Relaxed point defects in Ga4Se4Sb3 (P312)

Each is one defect in a periodic cell, named by the atoms that it adds and removes. Nearby atoms may have rearranged, and its site needn't be the most stable one. Unless it was free, the lattice is the bulk crystal's, which may come from another functional.

One interstitial Ga atom (Ga25Sb18Se24, charge +2, atomic moments summing to 0.6 μB), relaxed in r2SCAN+rVV10:
67
Lattice="11.0869 6.401 0 0 12.802 0 0 0 13.6675" pbc="T T T"
Ga 3.691 6.417 1.226
Ga 7.396 6.433 1.229
Ga 1.808 9.571 1.229
Ga 5.574 9.592 1.236
Ga 9.196 9.581 1.239
Ga 7.4 12.788 1.224
Ga 11.082 12.835 1.23
Ga 9.269 16 1.221
Ga 11.077 19.194 1.226
Ga 1.733 3.289 1.324
Ga 3.706 12.633 1.293
Ga 5.62 16.044 1.308
Se 9.224 5.335 2.408
Se 5.539 5.359 2.432
Se 11.054 8.511 2.444
Se 3.702 8.553 2.399
Se 1.806 11.7 2.442
Se 9.248 11.721 2.404
Se 7.427 14.918 2.422
Se 1.845 5.406 2.467
Se 7.383 8.527 2.483
Se 5.588 11.721 2.473
Se 11.072 14.933 2.473
Se 3.682 2.125 2.619
Sb 6.147 6.409 6.023
Sb 9.85 8.537 6.036
Sb 2.448 4.271 6.073
Sb 2.45 8.537 6.054
Sb 6.163 10.682 6.06
Sb 2.458 12.814 6.076
Sb 9.874 12.805 6.074
Sb 6.167 14.933 6.061
Sb 9.876 17.057 6.056
Sb 1.207 2.139 7.618
Sb 4.926 4.276 7.597
Sb 1.24 6.416 7.637
Sb 8.608 6.406 7.568
Sb 4.934 8.538 7.587
Sb 1.235 10.666 7.629
Sb 8.625 10.657 7.61
Sb 4.927 12.815 7.615
Sb 8.633 14.94 7.622
Se 3.706 14.933 10.863
Se 1.861 5.371 11.235
Se 5.552 5.389 11.245
Se 0 8.525 11.215
Se 7.399 8.529 11.228
Se 1.814 11.719 11.246
Se 5.609 11.691 11.216
Se 7.427 14.907 11.248
Se 11.043 8.514 11.258
Se 3.694 8.552 11.296
Se 9.263 11.73 11.289
Se 9.237 18.123 11.276
Ga 1.808 3.226 12.303
Ga 5.565 3.215 12.267
Ga 3.721 12.729 12.283
Ga 0.006 6.426 12.462
Ga 3.698 6.412 12.464
Ga 7.406 6.425 12.463
Ga 1.814 9.58 12.461
Ga 5.576 9.585 12.467
Ga 9.208 9.593 12.473
Ga 7.403 12.785 12.461
Ga 9.272 15.991 12.455
Ga 11.077 19.195 12.466
Ga 3.668 14.905 13.66

One interstitial Ga atom (Ga25Sb18Se24, charge -4, atomic moments summing to 0.4 μB), loosely relaxed in r2SCAN+rVV10:
67
Lattice="11.0869 6.401 0 0 12.802 0 0 0 13.6675" pbc="T T T"
Ga 7.231 6.611 1.067
Ga 9.025 9.578 1.112
Ga 1.734 3.204 1.195
Ga 5.425 3.223 1.218
Ga 10.978 6.406 1.154
Ga 3.601 6.505 1.171
Ga 5.172 9.955 1.205
Ga 10.979 12.847 1.232
Ga 9.111 16.055 1.195
Ga 1.774 9.566 1.281
Ga 3.734 12.779 1.399
Ga 7.189 12.808 1.375
Se 5.469 5.407 2.298
Se 9.071 5.43 2.295
Se 10.929 8.548 2.308
Se 1.751 5.353 2.356
Se 7.175 8.661 2.361
Se 9.152 11.702 2.362
Se 1.723 11.751 2.397
Se 7.306 15.02 2.431
Se 10.931 14.972 2.442
Se 3.547 2.222 2.478
Se 3.544 8.499 2.541
Se 5.481 12.002 2.898
Ga 3.282 14.447 5.505
Sb 3.279 11.752 5.688
Sb 6.028 14.93 5.951
Sb 10.061 17.145 5.961
Sb 6.451 6.551 6.122
Sb 10.195 8.724 6.089
Sb 2.628 4.614 6.244
Sb 10.099 13.01 6.238
Sb 2.681 8.552 6.279
Sb 6.529 10.735 6.308
Sb 1.604 2.318 7.592
Sb 5.198 4.367 7.612
Sb 8.982 6.537 7.589
Sb 1.352 10.762 7.593
Sb 5.064 12.835 7.692
Sb 8.879 15.202 7.7
Sb 5.203 8.594 7.796
Sb 9.053 10.776 7.796
Sb 1.377 6.585 7.934
Se 7.52 8.443 10.815
Se 3.507 8.463 11.118
Se 11.058 8.478 11.209
Se 9.183 18.015 11.212
Se 1.746 5.222 11.286
Se 5.456 5.331 11.259
Se 7.304 14.814 11.312
Se 11.04 14.891 11.272
Se 5.508 11.489 11.377
Se 1.85 11.699 11.392
Se 9.133 11.748 11.373
Se 3.687 14.808 11.351
Ga 7.339 6.512 12.3
Ga 9.113 9.489 12.321
Ga 10.989 6.348 12.403
Ga 3.583 6.411 12.406
Ga 9.17 15.921 12.445
Ga 1.804 3.095 12.455
Ga 5.506 3.19 12.467
Ga 5.576 9.081 12.518
Ga 1.828 9.521 12.504
Ga 11.029 12.777 12.48
Ga 3.767 12.632 12.622
Ga 7.215 12.688 12.588

One interstitial Sb atom (Ga24Sb19Se24, charge +1), relaxed in r2SCAN+rVV10:
67
Lattice="11.0869 6.401 0 0 12.802 0 0 0 13.6675" pbc="T T T"
Ga 1.849 3.138 1.148
Ga 5.605 9.462 1.145
Ga 3.724 12.698 1.145
Ga 5.615 15.919 1.149
Ga 0.022 6.337 1.205
Ga 3.744 6.303 1.15
Ga 7.425 6.345 1.16
Ga 1.886 9.52 1.212
Ga 9.263 9.508 1.202
Ga 0.068 12.711 1.157
Ga 7.45 12.722 1.207
Ga 9.286 15.905 1.195
Se 5.592 5.237 2.346
Se 1.886 5.262 2.344
Se 5.577 11.61 2.299
Se 3.734 14.861 2.298
Se 9.28 18.072 2.318
Se 0.051 2.037 2.362
Se 3.755 8.431 2.35
Se 7.429 8.444 2.412
Se 0.039 8.461 2.417
Se 9.281 11.637 2.402
Se 1.898 11.66 2.397
Se 7.429 14.859 2.401
Sb 4.924 13.72 5.081
Sb 2.376 4.316 5.878
Sb 2.268 8.654 5.868
Sb 9.578 17.362 5.902
Sb 5.966 6.646 6.011
Sb 9.697 8.83 6.019
Sb 9.652 13.142 6.085
Sb 6.007 10.961 6.213
Sb 2.386 12.932 6.32
Sb 6.201 15.297 7.047
Sb 1.149 6.467 7.39
Sb 1.091 2.394 7.606
Sb 8.454 6.678 7.566
Sb 4.624 8.704 7.569
Sb 0.775 10.462 7.59
Sb 4.514 4.799 7.749
Sb 8.544 10.965 7.676
Sb 9.275 15.37 7.935
Sb 4.753 12.92 8.062
Se 0.018 2.043 11.231
Se 1.884 5.244 11.205
Se 5.619 5.248 11.223
Se 0.062 8.435 11.249
Se 3.715 8.443 11.232
Se 7.452 8.452 11.159
Se 1.907 11.636 11.193
Se 7.444 14.828 11.221
Se 3.737 14.856 11.199
Se 9.29 18.027 11.228
Se 5.611 11.625 11.262
Se 9.302 11.655 11.264
Ga 1.88 3.117 12.384
Ga 0.061 6.315 12.447
Ga 3.741 6.295 12.389
Ga 7.453 6.343 12.395
Ga 1.891 9.524 12.444
Ga 5.605 9.459 12.39
Ga 9.26 9.507 12.431
Ga 0.06 12.699 12.394
Ga 3.733 12.715 12.385
Ga 7.452 12.717 12.446
Ga 5.6 15.906 12.389
Ga 9.293 15.898 12.427

One interstitial Sb atom (Ga24Sb19Se24, charge -1), loosely relaxed in r2SCAN+rVV10:
67
Lattice="11.0869 6.401 0 0 12.802 0 0 0 13.6675" pbc="T T T"
Ga 5.444 3.205 1.218
Ga 3.631 6.412 1.229
Ga 7.318 6.416 1.217
Ga 10.974 6.438 1.189
Ga 1.76 9.552 1.166
Ga 5.482 9.598 1.199
Ga 9.117 9.621 1.158
Ga 3.652 12.839 1.208
Ga 7.324 12.824 1.199
Ga 11.023 12.832 1.241
Ga 9.18 15.989 1.204
Ga 1.788 3.178 1.257
Se 1.763 11.718 2.279
Se 1.779 5.341 2.412
Se 5.475 5.342 2.414
Se 9.161 5.332 2.393
Se 7.313 8.543 2.419
Se 3.627 8.555 2.394
Se 10.95 8.577 2.367
Se 5.485 11.742 2.388
Se 9.161 11.738 2.382
Se 7.328 14.95 2.389
Se 3.634 2.128 2.48
Se 11.02 14.951 2.45
Sb 1.237 13.451 5.07
Sb 3.261 11.641 5.657
Sb 2.61 4.211 6.132
Sb 6.403 14.989 6.052
Sb 10.299 17.35 6.122
Sb 6.445 6.377 6.16
Sb 2.661 8.245 6.157
Sb 6.482 10.66 6.22
Sb 10.006 12.873 6.229
Sb 9.889 8.791 6.345
Sb 5.084 12.859 7.518
Sb 1.416 2.016 7.558
Sb 5.114 4.244 7.647
Sb 5.15 8.477 7.691
Sb 1.627 10.415 7.69
Sb 8.803 15.061 7.7
Sb 1.386 6.242 7.775
Sb 8.866 6.498 7.769
Sb 8.772 10.898 7.944
Se 3.631 2.148 11.222
Se 3.63 8.529 11.238
Se 7.327 8.536 11.2
Se 11.028 8.559 11.241
Se 5.482 11.729 11.249
Se 7.311 14.948 11.226
Se 11.026 14.93 11.196
Se 1.793 5.311 11.33
Se 9.179 5.314 11.279
Se 5.487 5.36 11.273
Se 1.792 11.76 11.285
Se 9.203 11.783 11.302
Ga 5.477 3.207 12.448
Ga 7.334 6.425 12.448
Ga 11.012 6.43 12.438
Ga 1.771 9.584 12.408
Ga 5.488 9.594 12.428
Ga 9.155 9.614 12.408
Ga 3.652 12.838 12.443
Ga 7.315 12.829 12.44
Ga 9.184 15.97 12.436
Ga 1.8 3.167 12.488
Ga 3.642 6.413 12.47
Ga 11.044 12.844 12.483

One interstitial Sb atom (Ga24Sb19Se24, charge -3), loosely relaxed in r2SCAN+rVV10:
67
Lattice="11.0869 6.401 0 0 12.802 0 0 0 13.6675" pbc="T T T"
Ga 1.849 3.458 1.087
Ga 3.584 6.411 1.103
Ga 9.217 9.669 1.131
Ga 10.707 13.162 1.121
Ga 0.002 0.066 1.216
Ga 5.545 3.214 1.188
Ga 7.375 6.457 1.192
Ga 5.55 9.654 1.219
Ga 7.434 12.79 1.25
Ga 3.684 12.89 1.201
Ga 1.77 9.592 1.34
Ga 9.372 15.993 1.375
Se 0.055 2.257 2.263
Se 5.489 5.372 2.307
Se 1.679 5.543 2.294
Se 3.643 2.243 2.356
Se 9.217 5.455 2.421
Se 3.731 8.527 2.362
Se 7.4 8.572 2.393
Se 1.857 11.805 2.386
Se 5.497 11.799 2.41
Se 7.396 14.962 2.405
Se 9.155 11.648 2.504
Se 0.045 8.763 2.834
Sb 2.456 4.323 5.763
Sb 9.753 12.561 5.819
Sb 9.813 8.27 5.894
Sb 5.984 10.46 6.03
Sb 2.31 12.698 6.026
Sb 9.562 16.744 5.955
Sb 2.297 8.569 6.127
Sb 5.954 14.747 6.052
Sb 5.898 6.264 6.155
Sb 1.214 2.249 7.3
Sb 1.082 6.308 7.418
Sb 8.592 10.425 7.378
Sb 8.533 14.542 7.476
Sb 4.642 4.105 7.596
Sb 4.766 12.605 7.601
Sb 4.721 8.45 7.711
Sb 0.699 10.939 7.714
Sb 7.825 5.133 7.924
Sb 9.78 7.049 8.45
Se 2.139 5.243 10.778
Se 9.23 11.714 11.105
Se 5.646 5.31 11.249
Se 7.41 8.483 11.193
Se 3.787 14.869 11.202
Se 0.093 2.169 11.3
Se 0.089 8.38 11.289
Se 3.709 8.57 11.33
Se 1.895 11.678 11.33
Se 5.627 11.72 11.296
Se 7.512 14.931 11.359
Se 9.348 18.032 11.388
Ga 1.969 3.37 12.323
Ga 3.679 6.326 12.316
Ga 0.217 6.013 12.43
Ga 7.465 6.382 12.442
Ga 9.245 9.637 12.355
Ga 3.759 12.785 12.45
Ga 5.591 15.967 12.43
Ga 1.808 9.519 12.549
Ga 5.619 9.58 12.462
Ga 0.073 12.828 12.472
Ga 7.533 12.766 12.482
Ga 9.432 15.831 12.608

One interstitial Se atom (Ga24Sb18Se25, charge +2), loosely relaxed in r2SCAN+rVV10:
67
Lattice="11.0869 6.401 0 0 12.802 0 0 0 13.6675" pbc="T T T"
Ga 1.87 3.203 1.205
Ga 3.71 6.406 1.215
Ga 7.389 6.406 1.226
Ga 1.84 9.593 1.24
Ga 5.553 9.598 1.237
Ga 9.228 9.574 1.201
Ga 3.697 12.81 1.244
Ga 7.38 12.812 1.213
Ga 11.077 12.826 1.193
Ga 5.54 15.999 1.224
Ga 9.249 16.001 1.225
Ga 11.084 19.194 1.223
Se 0.021 2.139 2.38
Se 3.697 2.141 2.441
Se 5.544 5.326 2.418
Se 9.232 5.337 2.42
Se 1.836 5.355 2.368
Se 3.705 8.532 2.414
Se 7.396 8.531 2.441
Se 1.842 11.729 2.417
Se 5.547 11.741 2.416
Se 9.234 11.716 2.359
Se 7.4 14.941 2.412
Se 11.083 14.93 2.442
Sb 2.363 4.194 5.787
Sb 9.82 8.618 5.808
Sb 9.905 12.73 5.767
Sb 6.002 14.732 6.007
Sb 6.041 6.623 6.087
Sb 2.519 8.586 6.13
Sb 2.489 12.751 6.102
Sb 10.155 17.158 6.064
Sb 6.092 10.745 6.167
Se 7.465 16.969 6.882
Sb 1.142 2.159 7.476
Sb 1.231 6.333 7.477
Sb 8.684 10.714 7.515
Sb 4.647 4.277 7.585
Sb 8.746 14.596 7.642
Sb 8.732 6.632 7.66
Sb 4.922 8.656 7.837
Sb 1.362 10.682 7.843
Sb 4.829 12.789 7.86
Se 0.002 8.544 11.229
Se 7.388 8.531 11.234
Se 3.701 14.934 11.24
Se 1.855 5.331 11.253
Se 5.553 5.338 11.256
Se 3.678 8.539 11.302
Se 11.085 8.533 11.258
Se 5.549 11.72 11.3
Se 9.24 11.741 11.259
Se 1.861 11.752 11.316
Se 7.387 14.943 11.258
Se 9.24 18.127 11.265
Ga 1.855 3.199 12.438
Ga 5.536 3.202 12.449
Ga 0.003 6.413 12.429
Ga 9.232 9.596 12.434
Ga 3.698 6.389 12.453
Ga 7.393 6.407 12.451
Ga 11.074 6.409 12.462
Ga 1.825 9.6 12.475
Ga 5.555 9.584 12.469
Ga 3.709 12.825 12.479
Ga 7.398 12.811 12.452
Ga 9.246 15.997 12.451

One interstitial Se atom (Ga24Sb18Se25, charge -2), loosely relaxed in r2SCAN+rVV10:
67
Lattice="11.0869 6.401 0 0 12.802 0 0 0 13.6675" pbc="T T T"
Ga 7.302 6.647 1.066
Ga 9.053 9.606 1.073
Ga 1.778 3.256 1.168
Ga 5.474 3.26 1.222
Ga 11.03 6.438 1.189
Ga 3.632 6.518 1.151
Ga 5.192 9.98 1.151
Ga 11.021 12.88 1.211
Ga 9.181 16.103 1.239
Ga 1.819 9.614 1.282
Ga 7.236 12.836 1.347
Ga 3.742 12.82 1.356
Se 1.787 5.394 2.343
Se 5.517 5.449 2.272
Se 9.117 5.478 2.345
Se 10.97 8.609 2.288
Se 7.203 8.708 2.333
Se 9.189 11.726 2.321
Se 3.6 2.262 2.429
Se 1.778 11.785 2.428
Se 7.349 15.039 2.422
Se 3.609 8.526 2.503
Se 10.991 14.992 2.454
Se 5.498 12.005 2.827
Sb 3.163 13.345 5.895
Sb 2.558 4.532 6.006
Sb 2.5 8.412 5.97
Sb 6.068 14.89 6.008
Sb 6.322 6.384 6.076
Sb 10 8.498 6.053
Sb 9.864 12.744 6.088
Sb 9.787 16.766 6.091
Sb 6.26 10.679 6.249
Se 0.987 12.231 6.809
Sb 1.497 2.354 7.527
Sb 4.993 4.299 7.603
Sb 8.782 6.329 7.646
Sb 4.949 8.459 7.623
Sb 8.435 14.773 7.634
Sb 1.228 6.445 7.675
Sb 8.794 10.564 7.695
Sb 0.991 9.88 7.865
Sb 5.125 12.859 7.882
Se 7.556 8.459 10.748
Se 3.551 8.513 11.117
Se 0.006 2.1 11.218
Se 1.796 5.27 11.244
Se 9.244 18.06 11.235
Se 5.51 5.345 11.264
Se 5.557 11.55 11.344
Se 1.888 11.736 11.349
Se 9.175 11.791 11.319
Se 3.715 14.845 11.298
Se 11.056 14.934 11.313
Se 7.334 14.891 11.356
Ga 7.383 6.561 12.285
Ga 9.129 9.531 12.274
Ga 1.847 3.14 12.423
Ga 3.631 6.452 12.382
Ga 11.055 19.178 12.431
Ga 5.494 3.214 12.472
Ga 5.643 9.167 12.456
Ga 1.875 9.576 12.503
Ga 11.07 12.795 12.46
Ga 9.203 15.986 12.492
Ga 3.798 12.678 12.578
Ga 7.271 12.737 12.562

One interstitial Se atom (Ga24Sb18Se25, charge -4), loosely relaxed in r2SCAN+rVV10:
67
Lattice="11.0869 6.401 0 0 12.802 0 0 0 13.6675" pbc="T T T"
Ga 7.324 6.497 1.016
Ga 9.092 9.455 1.041
Ga 3.672 6.388 1.135
Ga 5.138 9.823 1.128
Ga 9.193 15.953 1.146
Ga 1.808 3.084 1.175
Ga 1.857 9.432 1.219
Ga 11.038 12.729 1.172
Ga 5.478 15.892 1.197
Ga 11.05 19.073 1.152
Ga 3.777 12.683 1.338
Ga 7.271 12.668 1.255
Se 5.555 5.288 2.239
Se 1.81 5.247 2.298
Se 9.129 5.31 2.291
Se 10.982 8.434 2.27
Se 7.22 8.564 2.272
Se 1.809 11.601 2.342
Se 9.212 11.573 2.283
Se 7.385 14.867 2.337
Se 10.997 14.855 2.382
Se 3.629 2.105 2.452
Se 3.587 8.347 2.542
Se 5.555 11.866 2.766
Se 1.63 13.227 5.395
Sb 2.498 4.484 5.876
Sb 6.324 6.768 5.889
Sb 9.892 13.143 5.858
Sb 6.129 15.197 5.881
Sb 2.533 9.163 6.001
Sb 10.304 17.465 5.953
Sb 10.143 8.893 6.091
Sb 6.195 11.098 6.181
Sb 1.377 6.798 7.253
Sb 8.671 15.335 7.326
Sb 4.993 4.618 7.369
Sb 8.814 6.689 7.456
Sb 5.021 8.828 7.526
Sb 8.753 11.059 7.557
Sb 2.294 13.262 7.821
Sb 5.352 13.305 7.866
Sb 1.032 3.299 7.999
Sb 0.994 10.369 8.042
Se 7.571 8.329 10.75
Se 3.577 8.336 11.032
Se 9.266 17.923 11.142
Se 0.037 1.94 11.224
Se 1.834 5.137 11.242
Se 5.536 5.181 11.244
Se 11.084 14.761 11.234
Se 5.561 11.387 11.302
Se 9.217 11.621 11.266
Se 3.733 14.703 11.281
Se 7.367 14.737 11.275
Se 1.927 11.576 11.384
Ga 7.42 6.401 12.241
Ga 9.152 9.383 12.257
Ga 1.878 3.002 12.423
Ga 3.672 6.317 12.369
Ga 5.633 8.971 12.439
Ga 1.906 9.371 12.446
Ga 11.083 12.65 12.429
Ga 5.54 15.848 12.443
Ga 9.239 15.839 12.397
Ga 11.057 19.008 12.403
Ga 7.305 12.575 12.472
Ga 3.837 12.533 12.574

One interstitial Se atom (Ga24Sb18Se25, charge +1, atomic moments summing to 0.4 μB), loosely relaxed in r2SCAN+rVV10:
67
Lattice="11.0869 6.401 0 0 12.802 0 0 0 13.6675" pbc="T T T"
Ga 1.856 3.203 1.239
Ga 5.519 3.224 1.22
Ga 3.693 6.407 1.242
Ga 7.378 6.426 1.222
Ga 11.084 6.42 1.224
Ga 1.837 9.597 1.224
Ga 5.55 9.61 1.214
Ga 9.23 9.6 1.231
Ga 3.695 12.833 1.211
Ga 7.383 12.81 1.204
Ga 11.082 12.851 1.235
Ga 9.282 16.024 1.207
Se 0.004 2.147 2.425
Se 5.543 5.342 2.43
Se 1.827 5.353 2.414
Se 9.226 5.352 2.39
Se 3.707 8.553 2.406
Se 7.382 8.55 2.437
Se 1.854 11.74 2.385
Se 9.227 11.748 2.394
Se 5.529 11.753 2.393
Se 7.408 14.966 2.351
Se 3.704 2.141 2.45
Se 11.085 14.965 2.467
Sb 6.322 13.78 5.49
Sb 10.112 17.704 5.944
Sb 2.712 4.251 6.024
Sb 10.121 12.706 5.987
Sb 2.419 8.658 6.065
Sb 6.174 10.672 6.103
Sb 2.149 12.752 6.08
Sb 6.201 6.723 6.162
Sb 9.945 8.775 6.181
Se 7.098 16.25 6.245
Sb 1.451 6.395 7.617
Sb 4.67 12.779 7.562
Sb 8.196 14.045 7.644
Sb 1.357 2.251 7.696
Sb 5.122 4.507 7.682
Sb 8.693 6.696 7.741
Sb 4.813 8.715 7.728
Sb 8.593 10.858 7.738
Sb 1.123 10.662 7.812
Se 3.689 2.161 11.234
Se 0.002 8.548 11.216
Se 7.395 8.556 11.236
Se 1.846 5.336 11.302
Se 9.242 5.343 11.28
Se 5.542 5.37 11.284
Se 3.678 8.538 11.289
Se 11.074 8.551 11.273
Se 5.542 11.738 11.255
Se 1.857 11.761 11.294
Se 9.261 11.759 11.301
Se 7.381 14.969 11.29
Ga 5.548 9.604 12.447
Ga 3.708 12.841 12.449
Ga 7.383 12.812 12.446
Ga 9.263 16.009 12.449
Ga 1.847 3.197 12.469
Ga 5.515 3.225 12.455
Ga 3.689 6.41 12.484
Ga 7.393 6.435 12.456
Ga 11.085 6.42 12.465
Ga 0.008 6.45 12.471
Ga 1.827 9.609 12.457
Ga 9.229 9.608 12.465

Ga in place of one Sb atom (Ga25Sb17Se24, charge -2), loosely relaxed in r2SCAN+rVV10:
66
Lattice="11.0869 6.401 0 0 12.802 0 0 0 13.6675" pbc="T T T"
Ga 0.056 6.518 1.181
Ga 7.483 6.459 1.209
Ga 3.71 6.551 1.21
Ga 9.333 9.551 1.224
Ga 1.675 10.024 1.243
Ga 7.465 12.841 1.243
Ga 9.294 16.019 1.218
Ga 1.889 3.246 1.298
Ga 5.592 3.25 1.268
Ga 5.596 9.636 1.256
Ga 0.382 12.44 1.393
Ga 3.575 12.793 1.637
Se 3.636 8.719 2.33
Se 0.088 2.058 2.385
Se 1.877 5.444 2.388
Se 5.58 5.426 2.367
Se 7.45 8.56 2.445
Se 9.335 11.73 2.357
Se 7.461 14.977 2.426
Se 9.299 18.152 2.394
Se 3.767 2.274 2.533
Se 0.024 8.587 2.454
Se 5.653 11.777 2.454
Se 2.061 12.001 3.441
Sb 2.359 4.184 5.839
Sb 2.354 8.392 5.884
Sb 9.697 8.454 5.875
Sb 6.124 10.519 5.894
Ga 2.368 12.636 5.931
Sb 6.083 14.852 5.876
Sb 9.72 16.961 5.922
Sb 6.065 6.325 5.981
Sb 9.744 12.732 5.974
Sb 1.176 1.935 7.214
Sb 4.756 12.679 7.249
Sb 1.162 10.599 7.331
Sb 4.794 4.143 7.46
Sb 1.155 6.276 7.484
Sb 8.548 6.323 7.508
Sb 4.794 8.464 7.485
Sb 8.537 10.559 7.524
Sb 8.483 14.865 7.512
Se 0 8.547 11.134
Se 3.763 8.56 11.238
Se 7.426 8.558 11.234
Se 0.07 2.138 11.31
Se 1.895 5.34 11.294
Se 5.584 5.326 11.293
Se 1.908 11.738 11.33
Se 9.253 11.738 11.292
Se 7.399 14.955 11.298
Se 9.319 18.165 11.313
Se 5.489 11.794 11.467
Se 3.71 14.86 11.455
Ga 7.444 6.429 12.446
Ga 0.026 6.473 12.412
Ga 9.302 16.002 12.439
Ga 1.874 3.235 12.538
Ga 3.739 6.456 12.451
Ga 1.846 9.524 12.493
Ga 5.593 9.592 12.493
Ga 9.284 9.58 12.46
Ga 7.429 12.83 12.499
Ga 5.57 16.007 12.519
Ga 0.092 12.81 12.604
Ga 3.587 12.746 12.776

Ga in place of one Sb atom (Ga25Sb17Se24, charge -4), relaxed in r2SCAN+rVV10:
66
Lattice="11.0869 6.401 0 0 12.802 0 0 0 13.6675" pbc="T T T"
Ga 7.35 6.633 1.076
Ga 9.08 9.563 1.084
Ga 1.843 3.205 1.212
Ga 5.508 3.208 1.246
Ga 3.691 6.49 1.208
Ga 5.087 9.944 1.155
Ga 0.031 12.79 1.223
Ga 11.084 12.862 1.209
Ga 9.243 16.065 1.217
Ga 1.881 9.582 1.337
Ga 7.311 12.803 1.297
Ga 3.765 12.799 1.413
Se 5.589 5.397 2.292
Se 9.164 5.443 2.323
Se 11.011 8.576 2.303
Se 7.225 8.685 2.342
Se 9.249 11.696 2.305
Se 1.832 5.359 2.361
Se 7.413 14.992 2.397
Se 3.658 2.227 2.513
Se 1.831 11.742 2.527
Se 11.019 14.957 2.48
Se 3.622 8.446 2.618
Se 5.589 11.961 2.777
Ga 2.494 12.774 5.934
Sb 2.434 4.294 6.024
Sb 9.879 8.503 6.008
Sb 9.831 12.787 6.031
Sb 6.085 14.932 6.002
Sb 9.885 17.042 5.989
Sb 6.124 6.469 6.072
Sb 6.09 10.722 6.128
Sb 2.38 8.635 6.164
Sb 1.278 2.109 7.51
Sb 8.648 6.369 7.548
Sb 8.562 14.954 7.528
Sb 4.897 4.275 7.561
Sb 1.189 6.405 7.621
Sb 8.623 10.615 7.578
Sb 1.158 10.787 7.635
Sb 4.881 12.879 7.624
Sb 4.878 8.577 7.663
Se 7.626 8.426 10.754
Se 3.663 8.5 11.189
Se 9.321 18.059 11.25
Se 0.087 2.079 11.253
Se 1.883 5.257 11.276
Se 5.565 5.313 11.306
Se 0.063 8.51 11.269
Se 9.258 11.748 11.309
Se 3.772 14.819 11.314
Se 7.412 14.885 11.335
Se 5.596 11.564 11.351
Se 1.968 11.691 11.392
Ga 7.455 6.538 12.298
Ga 9.187 9.492 12.292
Ga 3.699 6.436 12.441
Ga 1.924 3.123 12.459
Ga 0.051 6.389 12.454
Ga 5.762 9.218 12.485
Ga 7.354 12.72 12.52
Ga 0.058 12.754 12.465
Ga 5.56 15.967 12.49
Ga 9.3 15.96 12.464
Ga 1.949 9.531 12.556
Ga 3.84 12.658 12.635

Ga in place of one Sb atom (Ga25Sb17Se24, charge -1, atomic moments summing to 0.4 μB), relaxed in r2SCAN+rVV10:
66
Lattice="11.0869 6.401 0 0 12.802 0 0 0 13.6675" pbc="T T T"
Ga 1.949 3.332 1.238
Ga 5.615 3.299 1.22
Ga 0.102 6.538 1.217
Ga 3.781 6.541 1.224
Ga 7.49 6.534 1.22
Ga 5.651 9.732 1.244
Ga 9.314 9.701 1.216
Ga 7.474 12.939 1.213
Ga 9.345 16.13 1.24
Ga 0.112 0.132 1.273
Ga 1.926 9.733 1.278
Ga 3.769 12.919 1.263
Se 0.098 2.284 2.432
Se 5.631 5.444 2.376
Se 1.938 5.475 2.421
Se 9.327 5.469 2.428
Se 7.481 8.65 2.446
Se 3.804 8.666 2.434
Se 9.326 11.848 2.366
Se 5.643 11.874 2.43
Se 7.489 15.068 2.415
Se 3.778 2.255 2.451
Se 0.08 8.647 2.46
Se 1.939 11.857 2.503
Sb 5.932 14.576 5.946
Sb 2.231 3.912 5.968
Sb 5.94 6.075 6.041
Sb 2.234 8.194 6.009
Sb 9.642 8.163 5.978
Sb 5.923 10.311 5.98
Sb 9.637 12.453 6.02
Sb 9.641 16.714 5.99
Ga 2.236 12.431 6.32
Sb 1.004 1.796 7.506
Sb 4.696 3.897 7.523
Sb 1.028 6.043 7.542
Sb 8.391 10.289 7.533
Sb 4.725 12.457 7.503
Sb 8.371 14.598 7.526
Sb 8.42 6.047 7.557
Sb 4.693 8.211 7.572
Sb 0.995 10.309 7.561
Se 7.468 8.648 11.237
Se 3.775 2.234 11.262
Se 0.084 2.255 11.291
Se 1.953 5.45 11.282
Se 5.635 5.457 11.271
Se 9.356 5.463 11.305
Se 0.09 8.657 11.26
Se 3.773 8.682 11.311
Se 1.938 11.849 11.287
Se 5.626 11.858 11.289
Se 9.333 11.858 11.269
Se 7.479 15.076 11.283
Ga 0.113 0.13 12.505
Ga 1.944 3.318 12.471
Ga 5.611 3.314 12.457
Ga 0.095 6.531 12.454
Ga 3.789 6.533 12.466
Ga 7.483 6.532 12.455
Ga 1.911 9.724 12.504
Ga 5.653 9.728 12.477
Ga 9.305 9.712 12.451
Ga 3.772 12.918 12.489
Ga 7.481 12.93 12.453
Ga 9.342 16.124 12.475
